Relaxed point defects in BaZrO3 (Pm-3m)

Each is one defect in a periodic cell, named by the atoms that it adds and removes. Nearby atoms may have rearranged, and its site needn't be the most stable one. Unless it was free, the lattice is the bulk crystal's, which may come from another functional.

One O vacancy (Ba12O35Zr12), relaxed in HSE06:
59
Lattice="4.1921 8.3843 4.1921 8.3843 12.5764 -4.1921 -4.1921 12.5764 8.3843" pbc="T T T"
Ba 6.285 10.473 -2.091
O 2.094 4.21 0.004
Zr 4.196 8.384 0.003
O 4.197 10.482 -0.002
O 6.288 12.607 -0.032
O 8.396 14.676 0.001
O 6.293 16.766 0.008
Zr 8.396 16.77 0.001
O 8.384 18.865 0
Zr 12.562 20.959 0.003
O 0.007 4.195 2.1
Ba 2.092 6.286 2.091
O 4.214 8.383 2.103
Ba 2.091 10.482 2.092
O 4.192 12.576 2.096
Ba 6.293 14.671 2.1
O 4.17 16.769 2.089
O 8.377 16.77 2.099
Ba 6.292 18.866 2.101
O 8.377 20.957 2.092
Ba 10.48 23.057 2.096
Zr -0.012 8.382 4.191
O 2.091 8.387 4.184
O -0.012 10.477 4.191
O 4.219 10.47 4.194
O 2.096 12.545 4.225
Zr -0.001 12.575 4.193
Zr 4.193 12.573 4.194
O 4.187 14.671 4.194
O 2.094 16.767 4.212
Zr 4.189 16.769 4.189
O 6.288 16.769 4.192
O 4.191 18.866 4.194
O 6.291 20.943 4.189
Zr 4.199 20.963 4.193
Zr 8.384 20.964 4.191
O 4.223 23.068 4.194
O 8.357 23.068 4.19
Zr 8.399 25.154 4.189
Ba -2.099 10.48 6.288
O -0.026 12.575 6.3
Ba 2.099 14.679 6.283
O -0.017 16.772 6.285
O 4.199 16.767 6.285
Ba 2.096 18.865 6.288
O 4.209 20.957 6.292
Ba 6.291 23.056 6.289
O 4.219 25.154 6.276
Ba 6.291 27.249 6.289
O 8.384 29.345 6.288
O -0.03 14.662 8.382
O 2.089 16.738 8.357
Zr -0.007 16.766 8.383
O 0.002 18.863 8.382
O 2.098 20.962 8.364
O 4.192 23.057 8.384
Zr 4.193 25.155 8.383
O 6.296 29.376 8.411
Ba 2.094 23.058 10.479
